Relaxed structures from a DFT study of Au on Si's site at the Frank partial of interstitial type in Si (Fd-3m)

They can include metastable forms and reference structures, such as a clean host or a free molecule. Learned potentials proposed many of the starting structures, and made any amorphous part.

The defect in the dipole's cell (AuSi623, charge +1), relaxed in r2SCAN:
624
Lattice="20.0514 -20.3168 -0.0005 20.2121 20.3168 -0.0013 0 0 15.3992" pbc="T T T"
Si 25.361 -12.391 0.02
Si 18.653 -9.755 0.02
Si 14.123 -9.157 0.008
Si 20.903 -9.007 0.037
Si 14.141 -6.766 0.044
Si 25.569 6.788 0.033
Si 18.8 9.016 0.035
Si 25.583 9.181 -0.001
Si 21.048 9.766 0.014
Si 14.333 12.395 0.02
Si 25.377 -10.047 0.053
Si 27.665 -9.521 0.093
Si 27.661 -7.136 0.103
Si 20.932 -6.655 0.072
Si 29.927 -6.547 0.106
Si 23.213 -5.969 0.087
Si 16.376 -5.895 0.065
Si 29.957 -4.142 0.132
Si 23.266 -3.592 0.12
Si 16.39 -3.516 0.113
Si 25.562 -2.898 0.135
Si 11.802 -2.813 0.12
Si 18.671 -2.737 0.118
Si 21.049 2.748 0.114
Si 27.922 2.842 0.099
Si 23.328 3.527 0.1
Si 16.457 3.6 0.131
Si 23.336 5.908 0.056
Si 16.498 5.975 0.093
Si 9.776 6.558 0.126
Si 18.778 6.665 0.071
Si 12.043 7.136 0.112
Si 12.037 9.52 0.092
Si 14.323 10.05 0.054
Si 25.634 -0.479 0.213
Si 18.725 -0.366 0.18
Si 21.005 0.375 0.172
Si 14.169 2.892 0.161
Si 9.757 4.159 0.174
Si 27.941 0.337 0.312
Si 14.179 0.471 0.274
Si 11.916 -0.296 0.425
Si 8.291 -1.341 1.474
Si 31.5 1.433 1.528
Si 6.003 -1.137 1.602
Si 33.716 -1.111 1.708
Si 5.948 1.125 1.665
Si 33.744 1.162 1.686
Si 3.837 1.956 1.747
Si 37.786 1.981 1.741
Si 22.067 18.349 1.738
Si 19.725 -19.145 1.76
Si 17.555 -15.993 1.847
Si 6.382 -4.767 1.843
Si 8.501 -3.637 1.841
Si 35.823 -1.958 1.764
Si 22.125 16.007 1.838
Si 19.915 19.158 1.759
Si 24.115 -16.06 1.876
Si 19.752 -15.202 1.863
Si 26.442 -13.251 1.944
Si 13.098 -13.175 1.881
Si 19.755 -12.87 1.902
Si 15.277 -12.212 1.896
Si 21.99 -12.142 1.921
Si 15.284 -9.859 1.93
Si 10.811 -9.568 1.896
Si 17.511 -9.008 1.948
Si 10.86 -7.188 1.891
Si 33.337 -4.756 1.918
Si 35.632 -4.26 1.879
Si 31.224 3.708 1.872
Si 6.361 4.739 1.901
Si 33.322 4.823 1.855
Si 28.842 7.224 1.89
Si 22.197 9.027 1.942
Si 28.889 9.602 1.894
Si 24.424 9.888 1.921
Si 17.704 12.15 1.919
Si 24.43 12.245 1.887
Si 19.939 12.879 1.897
Si 26.612 13.224 1.867
Si 19.931 15.21 1.857
Si 28.741 -10.442 2.022
Si 22.015 -9.807 1.959
Si 24.291 -9.18 1.98
Si 31 -7.492 2.02
Si 24.317 -6.816 2.01
Si 17.529 -6.648 1.986
Si 26.599 -6.199 2.031
Si 12.982 -6.028 1.972
Si 19.792 -5.876 2
Si 12.972 -3.593 2.034
Si 19.829 -3.513 2.037
Si 22.121 -2.785 2.046
Si 15.234 -2.736 2.045
Si 24.492 2.747 2.026
Si 19.892 3.526 2.035
Si 26.745 3.616 2.013
Si 19.921 5.89 1.998
Si 26.727 6.053 1.962
Si 13.109 6.203 2.04
Si 22.183 6.665 1.977
Si 15.391 6.821 2.015
Si 8.697 7.493 2.037
Si 15.411 9.184 1.981
Si 17.686 9.814 1.957
Si 10.957 10.442 2.018
Si 13.258 13.241 1.955
Si 26.651 -3.792 2.057
Si 28.931 -3.135 2.096
Si 22.176 -0.41 2.086
Si 24.464 0.347 2.113
Si 17.581 0.42 2.111
Si 17.603 2.796 2.057
Si 10.792 3.153 2.134
Si 13.072 3.796 2.077
Si 15.312 -0.341 2.17
Si 28.888 -0.694 2.37
Si 10.874 0.715 2.425
Si 8.819 -0.071 3.337
Si 30.909 0.13 3.345
Si 5.022 -1.927 3.549
Si 32.544 -1.566 3.641
Si 7.144 1.593 3.587
Si 34.7 1.953 3.616
Si 20.745 -18.342 3.691
Si 2.864 -1.159 3.655
Si 36.829 -1.144 3.685
Si 2.833 1.156 3.672
Si 36.837 1.172 3.687
Si 18.916 18.346 3.694
Si 20.827 -15.999 3.784
Si 23.046 -15.262 3.804
Si 16.473 -15.218 3.781
Si 16.439 -12.897 3.818
Si 23.079 -12.947 3.844
Si 18.651 -12.093 3.833
Si 11.96 -10.22 3.824
Si 9.709 -6.538 3.806
Si 5.177 -4.216 3.758
Si 9.728 -4.147 3.79
Si 32.264 -3.862 3.825
Si 7.441 3.88 3.823
Si 29.971 4.194 3.795
Si 34.519 4.247 3.77
Si 29.987 6.579 3.81
Si 32.125 7.733 3.805
Si 25.581 9.183 3.849
Si 27.74 10.256 3.818
Si 21.05 12.108 3.826
Si 27.785 12.62 3.798
Si 16.617 12.949 3.845
Si 23.262 12.919 3.808
Si 23.221 15.241 3.769
Si 16.645 15.263 3.808
Si 18.862 16.004 3.782
Si 25.36 -12.391 3.869
Si 25.377 -10.046 3.903
Si 18.656 -9.752 3.87
Si 27.664 -9.518 3.943
Si 14.122 -9.157 3.858
Si 20.905 -9.005 3.887
Si 14.141 -6.767 3.894
Si 20.931 -6.654 3.922
Si 23.211 -5.967 3.937
Si 16.376 -5.895 3.914
Si 23.328 3.526 3.945
Si 23.335 5.908 3.904
Si 16.498 5.975 3.942
Si 18.778 6.665 3.92
Si 25.567 6.79 3.882
Si 18.8 9.016 3.885
Si 12.038 9.521 3.941
Si 21.048 9.767 3.864
Si 14.326 10.042 3.909
Si 14.339 12.384 3.877
Si 27.662 -7.134 3.953
Si 29.928 -6.552 3.96
Si 29.947 -4.15 3.996
Si 23.26 -3.591 3.97
Si 16.391 -3.515 3.961
Si 25.549 -2.883 3.988
Si 11.802 -2.813 3.969
Si 18.672 -2.737 3.965
Si 18.733 -0.366 4.021
Si 21.017 0.375 4.007
Si 21.049 2.748 3.961
Si 27.909 2.841 3.95
Si 14.169 2.891 4.01
Si 16.457 3.6 3.98
Si 9.757 4.158 4.024
Si 9.776 6.557 3.977
Si 12.042 7.137 3.961
Si 25.552 -0.46 4.087
Si 14.179 0.471 4.121
Si 27.813 0.32 4.215
Si 11.916 -0.297 4.273
Si 8.286 -1.341 5.324
Si 31.395 1.371 5.336
Si 5.997 -1.137 5.454
Si 5.939 1.125 5.519
Si 33.679 1.163 5.495
Si 19.757 -19.147 5.628
Si 35.842 -1.948 5.616
Si 33.738 -1.102 5.569
Si 3.826 1.955 5.604
Si 37.83 1.984 5.618
Si 22.074 18.346 5.593
Si 19.924 19.157 5.618
Si 24.112 -16.062 5.727
Si 17.563 -15.99 5.701
Si 19.757 -15.2 5.716
Si 13.086 -13.195 5.727
Si 15.269 -12.224 5.745
Si 10.811 -9.568 5.746
Si 10.86 -7.189 5.741
Si 6.38 -4.766 5.694
Si 35.628 -4.251 5.727
Si 8.5 -3.636 5.692
Si 31.195 3.669 5.695
Si 33.312 4.795 5.7
Si 28.837 7.227 5.739
Si 28.887 9.605 5.744
Si 24.429 12.247 5.737
Si 19.94 12.878 5.749
Si 26.611 13.224 5.718
Si 19.935 15.209 5.712
Si 22.128 16.005 5.69
Si 26.441 -13.252 5.794
Si 19.758 -12.869 5.754
Si 21.992 -12.142 5.772
Si 15.279 -9.868 5.78
Si 22.014 -9.807 5.809
Si 24.29 -9.181 5.829
Si 17.507 -9.014 5.797
Si 17.525 -6.653 5.835
Si 12.982 -6.028 5.821
Si 19.788 -5.88 5.85
Si 33.331 -4.734 5.751
Si 6.359 4.739 5.751
Si 19.92 5.889 5.847
Si 26.721 6.053 5.812
Si 22.182 6.665 5.826
Si 22.197 9.028 5.791
Si 15.413 9.18 5.834
Si 17.688 9.811 5.809
Si 24.423 9.89 5.771
Si 17.706 12.147 5.773
Si 13.256 13.254 5.795
Si 28.742 -10.442 5.871
Si 31.002 -7.494 5.873
Si 24.313 -6.817 5.859
Si 26.594 -6.2 5.88
Si 26.632 -3.792 5.907
Si 12.972 -3.593 5.884
Si 19.822 -3.516 5.886
Si 22.111 -2.787 5.897
Si 15.234 -2.736 5.894
Si 22.139 -0.411 5.947
Si 24.477 2.749 5.88
Si 17.602 2.795 5.905
Si 19.891 3.525 5.883
Si 26.734 3.616 5.864
Si 13.073 3.794 5.926
Si 13.11 6.201 5.889
Si 15.392 6.818 5.866
Si 8.696 7.493 5.886
Si 10.959 10.441 5.869
Si 28.91 -3.147 5.952
Si 15.313 -0.341 6.016
Si 17.583 0.419 5.955
Si 24.406 0.352 5.983
Si 10.792 3.152 5.983
Si 28.826 -0.705 6.22
Si 10.877 0.714 6.274
Si 8.822 -0.072 7.185
Si 30.858 0.089 7.179
Si 5.018 -1.926 7.403
Si 7.149 1.594 7.433
Si 34.65 1.948 7.442
Si 32.524 -1.577 7.474
Si 2.858 -1.16 7.514
Si 36.829 -1.142 7.544
Si 2.831 1.155 7.538
Si 36.801 1.174 7.522
Si 20.743 -18.344 7.567
Si 20.826 -16.001 7.638
Si 16.467 -15.225 7.631
Si 5.177 -4.216 7.61
Si 9.729 -4.146 7.64
Si 29.963 4.179 7.634
Si 34.509 4.241 7.62
Si 27.786 12.62 7.649
Si 23.221 15.241 7.623
Si 18.857 16.007 7.632
Si 18.915 18.35 7.552
Si 23.044 -15.263 7.655
Si 16.433 -12.903 7.667
Si 23.078 -12.949 7.695
Si 25.359 -12.393 7.72
Si 18.645 -12.097 7.682
Si 11.959 -10.226 7.672
Si 18.652 -9.756 7.719
Si 14.12 -9.161 7.707
Si 20.901 -9.009 7.736
Si 14.139 -6.769 7.743
Si 9.709 -6.538 7.655
Si 32.252 -3.873 7.671
Si 7.441 3.88 7.672
Si 29.987 6.57 7.653
Si 25.563 6.791 7.732
Si 32.124 7.725 7.653
Si 18.801 9.015 7.737
Si 25.58 9.183 7.699
Si 21.049 9.765 7.715
Si 27.739 10.254 7.669
Si 21.05 12.107 7.679
Si 14.336 12.395 7.721
Si 23.261 12.919 7.659
Si 16.616 12.952 7.694
Si 16.641 15.268 7.656
Si 25.374 -10.049 7.752
Si 27.661 -9.523 7.792
Si 27.657 -7.139 7.802
Si 20.926 -6.658 7.771
Si 29.922 -6.559 7.81
Si 23.205 -5.972 7.787
Si 16.373 -5.897 7.764
Si 29.937 -4.16 7.845
Si 23.248 -3.596 7.82
Si 16.388 -3.518 7.811
Si 25.534 -2.887 7.839
Si 11.803 -2.813 7.819
Si 18.667 -2.739 7.816
Si 21.041 2.748 7.812
Si 27.895 2.833 7.798
Si 23.318 3.53 7.798
Si 16.458 3.597 7.83
Si 23.331 5.91 7.756
Si 16.5 5.972 7.793
Si 9.777 6.556 7.825
Si 18.779 6.663 7.771
Si 12.044 7.134 7.81
Si 12.04 9.516 7.789
Si 14.325 10.049 7.755
Si 25.52 -0.464 7.937
Si 18.715 -0.367 7.875
Si 20.989 0.375 7.864
Si 14.17 2.891 7.86
Si 9.757 4.158 7.874
Si 14.183 0.471 7.971
Si 11.919 -0.297 8.122
Si 27.776 0.309 8.063
Si 31.374 1.372 9.15
Si 8.292 -1.341 9.172
Si 6.003 -1.137 9.303
Si 33.654 1.162 9.34
Si 33.703 -1.104 9.417
Si 5.954 1.126 9.368
Si 19.706 -19.147 9.486
Si 6.382 -4.767 9.544
Si 8.501 -3.636 9.541
Si 35.814 -1.943 9.467
Si 3.844 1.956 9.453
Si 37.76 1.975 9.482
Si 31.186 3.666 9.536
Si 22.123 16.007 9.541
Si 22.06 18.349 9.451
Si 19.905 19.158 9.482
Si 24.115 -16.06 9.577
Si 17.55 -15.997 9.554
Si 19.748 -15.206 9.567
Si 26.442 -13.253 9.643
Si 13.084 -13.201 9.578
Si 19.75 -12.874 9.604
Si 15.266 -12.228 9.595
Si 21.986 -12.147 9.622
Si 15.276 -9.871 9.629
Si 10.81 -9.571 9.594
Si 17.504 -9.017 9.647
Si 10.859 -7.19 9.591
Si 33.326 -4.734 9.601
Si 35.621 -4.249 9.576
Si 6.361 4.738 9.601
Si 33.305 4.788 9.552
Si 28.837 7.217 9.586
Si 22.197 9.027 9.643
Si 28.888 9.598 9.593
Si 24.423 9.888 9.622
Si 17.703 12.151 9.623
Si 24.43 12.245 9.588
Si 19.938 12.88 9.6
Si 26.611 13.224 9.568
Si 13.253 13.254 9.644
Si 19.93 15.212 9.562
Si 28.741 -10.445 9.72
Si 22.009 -9.811 9.659
Si 24.285 -9.186 9.679
Si 31.002 -7.506 9.716
Si 24.307 -6.824 9.708
Si 17.522 -6.655 9.685
Si 26.588 -6.209 9.728
Si 12.982 -6.03 9.671
Si 19.784 -5.883 9.7
Si 12.972 -3.594 9.734
Si 19.817 -3.52 9.737
Si 22.104 -2.791 9.748
Si 15.234 -2.736 9.745
Si 24.468 2.746 9.729
Si 19.891 3.525 9.737
Si 26.724 3.613 9.712
Si 19.921 5.888 9.699
Si 26.718 6.05 9.66
Si 13.11 6.202 9.739
Si 22.182 6.665 9.68
Si 15.392 6.819 9.714
Si 8.696 7.492 9.735
Si 15.412 9.182 9.68
Si 17.686 9.814 9.659
Si 10.959 10.433 9.715
Si 26.623 -3.803 9.753
Si 28.899 -3.157 9.795
Si 22.121 -0.414 9.795
Si 24.379 0.348 9.83
Si 17.581 0.419 9.813
Si 17.602 2.794 9.759
Si 10.793 3.152 9.833
Si 13.073 3.795 9.776
Si 15.312 -0.342 9.87
Si 28.801 -0.712 10.043
Si 10.879 0.714 10.123
Si 8.825 -0.074 11.035
Si 30.815 0.11 11.001
Si 5.024 -1.927 11.25
Si 32.479 -1.567 11.328
Si 7.154 1.593 11.286
Si 34.541 1.915 11.346
Si 20.748 -18.344 11.398
Si 2.867 -1.159 11.359
Si 36.778 -1.147 11.412
Si 2.836 1.155 11.375
Si 36.722 1.169 11.398
Si 18.877 18.353 11.412
Si 20.826 -16.001 11.486
Si 23.044 -15.264 11.504
Si 16.452 -15.236 11.482
Si 16.423 -12.911 11.518
Si 23.076 -12.95 11.544
Si 18.638 -12.103 11.532
Si 11.96 -10.224 11.522
Si 9.71 -6.539 11.505
Si 5.177 -4.217 11.459
Si 9.729 -4.147 11.49
Si 32.245 -3.87 11.518
Si 7.443 3.881 11.522
Si 29.956 4.172 11.478
Si 34.491 4.221 11.477
Si 29.99 6.568 11.504
Si 32.124 7.726 11.503
Si 25.582 9.181 11.55
Si 27.741 10.252 11.518
Si 21.05 12.107 11.527
Si 27.787 12.618 11.497
Si 23.261 12.919 11.508
Si 16.611 12.956 11.545
Si 23.221 15.24 11.47
Si 16.635 15.273 11.507
Si 18.852 16.009 11.482
Si 25.357 -12.396 11.568
Si 25.372 -10.053 11.601
Si 18.648 -9.761 11.569
Si 27.658 -9.528 11.64
Si 14.121 -9.16 11.557
Si 20.897 -9.014 11.586
Si 27.654 -7.147 11.649
Si 14.14 -6.769 11.593
Si 20.923 -6.663 11.621
Si 29.923 -6.578 11.65
Si 23.201 -5.978 11.637
Si 16.375 -5.897 11.615
Si 27.888 2.826 11.642
Si 23.334 5.908 11.608
Si 16.498 5.975 11.643
Si 18.778 6.664 11.621
Si 25.567 6.789 11.584
Si 18.8 9.015 11.585
Si 12.038 9.519 11.641
Si 21.048 9.766 11.565
Si 14.325 10.046 11.602
Si 14.334 12.389 11.568
Si 29.935 -4.188 11.674
Si 23.244 -3.603 11.67
Si 16.389 -3.517 11.663
Si 25.53 -2.903 11.688
Si 11.803 -2.813 11.669
Si 18.669 -2.739 11.669
Si 18.723 -0.367 11.732
Si 21.003 0.375 11.726
Si 21.045 2.747 11.666
Si 14.169 2.891 11.711
Si 23.324 3.527 11.654
Si 16.457 3.599 11.681
Si 9.758 4.159 11.723
Si 9.777 6.557 11.675
Si 12.043 7.136 11.661
Si 25.492 -0.483 11.77
Si 14.18 0.471 11.823
Si 27.729 0.296 11.869
Si 11.918 -0.296 11.974
Si 8.293 -1.342 13.023
Si 31.153 1.343 13.044
Si 6.005 -1.137 13.152
Si 5.949 1.125 13.215
Si 33.47 1.148 13.247
Si 19.729 -19.148 13.315
Si 35.732 -1.928 13.335
Si 33.586 -1.121 13.32
Si 3.838 1.956 13.298
Si 37.791 1.976 13.3
Si 22.069 18.347 13.292
Si 19.918 19.157 13.316
Si 24.115 -16.06 13.426
Si 17.553 -15.998 13.399
Si 19.748 -15.205 13.414
Si 13.079 -13.196 13.43
Si 15.263 -12.226 13.446
Si 10.811 -9.57 13.445
Si 10.86 -7.19 13.44
Si 6.382 -4.768 13.393
Si 33.325 -4.745 13.444
Si 35.613 -4.243 13.426
Si 8.501 -3.638 13.391
Si 31.166 3.668 13.394
Si 33.291 4.791 13.399
Si 28.845 7.216 13.44
Si 28.89 9.597 13.442
Si 24.43 12.245 13.437
Si 19.938 12.88 13.448
Si 26.612 13.223 13.417
Si 19.93 15.211 13.409
Si 22.124 16.006 13.389
Si 26.442 -13.252 13.493
Si 19.751 -12.874 13.453
Si 21.986 -12.147 13.471
Si 15.277 -9.868 13.48
Si 22.009 -9.813 13.508
Si 24.284 -9.19 13.528
Si 17.506 -9.015 13.497
Si 17.525 -6.653 13.536
Si 12.982 -6.029 13.521
Si 6.361 4.739 13.451
Si 19.921 5.889 13.549
Si 26.728 6.05 13.51
Si 22.183 6.665 13.529
Si 22.197 9.027 13.492
Si 15.411 9.184 13.531
Si 17.686 9.813 13.507
Si 24.423 9.888 13.471
Si 17.704 12.149 13.469
Si 13.25 13.247 13.488
Si 28.74 -10.444 13.57
Si 30.997 -7.499 13.572
Si 24.306 -6.829 13.558
Si 26.586 -6.22 13.578
Si 19.788 -5.88 13.551
Si 26.627 -3.821 13.6
Si 12.972 -3.593 13.584
Si 19.824 -3.517 13.589
Si 28.905 -3.182 13.607
Si 22.114 -2.789 13.601
Si 15.234 -2.736 13.595
Si 24.486 2.744 13.583
Si 17.602 2.795 13.608
Si 19.891 3.525 13.587
Si 26.742 3.613 13.568
Si 13.073 3.796 13.627
Si 13.11 6.203 13.589
Si 15.391 6.821 13.565
Si 8.696 7.492 13.585
Si 10.957 10.437 13.569
Si 28.839 -0.761 13.727
Si 22.152 -0.412 13.658
Si 15.311 -0.341 13.72
Si 24.429 0.344 13.698
Si 17.581 0.419 13.663
Si 10.792 3.153 13.683
Si 10.877 0.715 13.974
Si 8.823 -0.073 14.885
Si 5.024 -1.927 15.098
Au 30.637 0.137 15.064
Si 7.151 1.594 15.134
Si 34.601 1.941 15.122
Si 20.747 -18.342 15.241
Si 2.866 -1.159 15.205
Si 36.801 -1.143 15.231
Si 2.834 1.155 15.222
Si 36.764 1.175 15.203
Si 18.894 18.352 15.24
Si 20.827 -16 15.333
Si 16.458 -15.227 15.327
Si 5.177 -4.217 15.308
Si 9.729 -4.147 15.339
Si 32.401 -1.591 15.263
Si 34.498 4.239 15.316
Si 27.786 12.618 15.346
Si 23.221 15.241 15.319
Si 16.636 15.268 15.349
Si 18.853 16.008 15.329
Si 23.046 -15.262 15.353
Si 16.431 -12.903 15.365
Si 23.079 -12.947 15.393
Si 18.644 -12.096 15.381
Si 11.962 -10.22 15.373
Si 9.71 -6.539 15.355
Si 32.296 -3.891 15.385
Si 7.442 3.881 15.372
Si 29.983 4.184 15.358
Si 29.998 6.573 15.361
Si 32.127 7.734 15.358
Si 27.742 10.252 15.367
Si 21.05 12.107 15.376
Si 23.262 12.919 15.358
Si 16.613 12.952 15.39
